Relaxed surfaces of AsZrS (P4/nmm)

Miller indices refer to the conventional cell with roughly a = 3.6 Å, c = 7.7 Å. A slab's termination, or an adsorbate's site, needn't be the most stable one. Unless it was free, the lattice is the bulk crystal's, which may come from another functional.

A (111) slab (10 As, 10 S and 10 Zr atoms), relaxed in r2SCAN+rVV10:
30
Lattice="5.3199 0 0 2.6599 8.1741 0 0 0 26.2046" pbc="T T F"
S 2.66 2.269 7.803
As 3.97 7.314 7.81
As 6.669 7.314 7.81
Zr 5.32 1.522 7.974
S 5.32 4.123 8.417
Zr 2.66 4.855 8.724
Zr 2.66 0.702 9.988
S 5.32 1.415 10.428
As 3.991 6.484 10.53
As 6.648 6.484 10.53
S 2.66 3.277 10.937
Zr 5.32 4.045 11.11
Zr 2.66 7.971 12.556
S 2.66 0.563 12.786
As 4.002 5.577 13.102
As 6.638 5.577 13.102
S 5.32 2.418 13.418
Zr 2.66 3.184 13.649
Zr 5.32 7.11 15.095
S 2.66 7.878 15.267
As 3.991 4.671 15.675
As 6.648 4.671 15.675
S 2.66 1.566 15.776
Zr 5.32 2.278 16.217
Zr 2.66 6.299 17.48
S 5.32 7.032 17.787
Zr 2.66 1.459 18.231
S 5.32 0.711 18.402
As 1.349 3.84 18.395
As 3.97 3.84 18.395

A (110) slab (20 As, 20 S and 20 Zr atoms), relaxed in r2SCAN+rVV10:
60
Lattice="7.7292 0 0 0 10.6397 0 0 0 28.2997" pbc="T T F"
As 7.657 1.447 7.557
As 7.659 3.853 7.556
S 4.909 7.99 8.704
S 2.883 5.353 8.862
S 2.883 10.614 8.875
Zr 2.073 2.645 9.024
S 4.734 2.659 8.981
Zr 5.502 0.086 9.131
Zr 5.491 5.244 9.13
Zr 2.343 7.989 9.255
As 0.004 6.681 9.708
As 0.003 9.283 9.744
As 7.705 4.022 10.138
As 7.705 1.304 10.168
Zr 5.68 7.965 11.313
Zr 2.114 5.357 11.438
Zr 5.572 2.668 11.541
Zr 2.112 10.604 11.462
S 2.854 2.664 11.589
S 4.826 5.333 11.579
S 2.966 7.983 11.619
S 4.827 10.627 11.58
As 0.008 6.677 12.694
As 7.713 9.288 12.708
As 7.714 1.308 12.812
As 0.005 4.008 12.792
S 2.883 0.001 14.137
S 2.906 5.318 14.133
Zr 5.655 5.357 14.134
Zr 5.653 10.604 14.148
Zr 2.074 2.623 14.165
S 4.823 2.661 14.167
Zr 2.076 8.016 14.152
S 4.846 7.979 14.163
As 7.724 3.972 15.508
As 0.015 6.671 15.487
As 7.721 1.303 15.605
As 0.016 9.331 15.592
S 2.903 2.647 16.721
S 4.875 5.316 16.711
S 2.902 7.993 16.719
S 4.763 10.636 16.681
Zr 2.157 5.311 16.758
Zr 5.617 8.015 16.838
Zr 5.615 2.623 16.862
Zr 2.05 0.015 16.986
As 0.024 6.676 18.132
As 0.024 3.957 18.162
As 7.725 1.299 18.592
As 7.726 9.336 18.555
Zr 5.386 10.631 19.045
Zr 2.238 2.735 19.17
Zr 2.227 7.894 19.169
S 2.995 5.321 19.319
Zr 5.656 5.334 19.276
S 4.846 2.626 19.438
S 4.846 8.006 19.425
S 2.82 10.629 19.596
As 0.07 4.127 20.743
As 0.072 6.533 20.743

A (211) slab (14 As, 14 S and 14 Zr atoms), relaxed in r2SCAN+rVV10:
42
Lattice="8.4115 0 0 -3.3646 7.9101 0 0 0 26.4324" pbc="T T F"
As 2.42 6.665 7.026
Zr 4.599 5.955 8.076
S 4.832 3.41 8.23
As 0.342 0.668 8.522
S -1.186 5.597 8.527
As 2.736 0.832 9.221
Zr 1.144 6.492 9.214
Zr -1.239 3.048 9.346
S 1.238 3.881 9.859
As 5.49 0.986 10.168
S 3.758 5.873 10.356
Zr 3.702 3.175 10.62
Zr -2.108 6.847 10.799
As -0.448 1.154 11.174
S 6.348 4.209 11.466
S 0.407 6.282 11.845
As 2.069 1.34 11.924
Zr 0.463 3.619 12.418
Zr 2.94 7.219 12.463
As 4.636 1.514 12.737
S 2.947 4.517 13.008
S 5.465 6.613 13.424
As 7.14 1.706 13.696
Zr 5.471 3.911 13.97
Zr -0.463 7.511 14.015
As 1.296 1.88 14.508
S -0.407 4.848 14.588
S 2.064 6.921 14.967
As 3.813 2.066 15.258
Zr 2.108 4.283 15.634
Zr 8.074 0.045 15.812
S 4.654 5.257 16.077
As 6.286 2.234 16.264
S -1.238 7.249 16.573
Zr 4.604 0.172 17.086
As 0.629 2.388 17.211
Zr -1.144 4.638 17.218
As 3.022 2.552 17.91
S 1.186 5.533 17.905
S 3.579 7.72 18.203
Zr 3.812 5.175 18.357
As 5.991 4.465 19.407

A (101) slab (10 As, 10 S and 10 Zr atoms), relaxed in r2SCAN+rVV10:
30
Lattice="3.7617 0 0 0 8.596 0 0 0 31.0699" pbc="T T F"
S 2.821 1.187 7.676
As 2.821 6.42 7.661
Zr 2.821 3.507 8.936
Zr 0.94 8.36 8.857
As 0.94 5.631 9.336
S 0.94 2.17 10.181
S 2.821 8.234 10.912
As 2.821 4.918 11.249
Zr 2.821 2.114 12.11
Zr 0.94 6.753 12.196
As 0.94 4.068 12.981
S 0.94 0.605 13.453
S 2.821 6.665 14.263
As 2.821 3.25 14.688
Zr 2.821 0.526 15.473
Zr 0.94 5.143 15.597
As 0.94 2.419 16.382
S 0.94 7.6 16.807
S 2.821 5.063 17.617
As 2.821 1.6 18.089
Zr 2.821 7.511 18.874
Zr 0.94 3.554 18.96
As 0.94 0.75 19.821
S 0.94 6.031 20.158
S 2.821 3.498 20.889
As 2.821 0.037 21.734
Zr 0.94 2.162 22.134
Zr 2.821 5.904 22.213
S 0.94 4.482 23.394
As 0.94 7.844 23.409
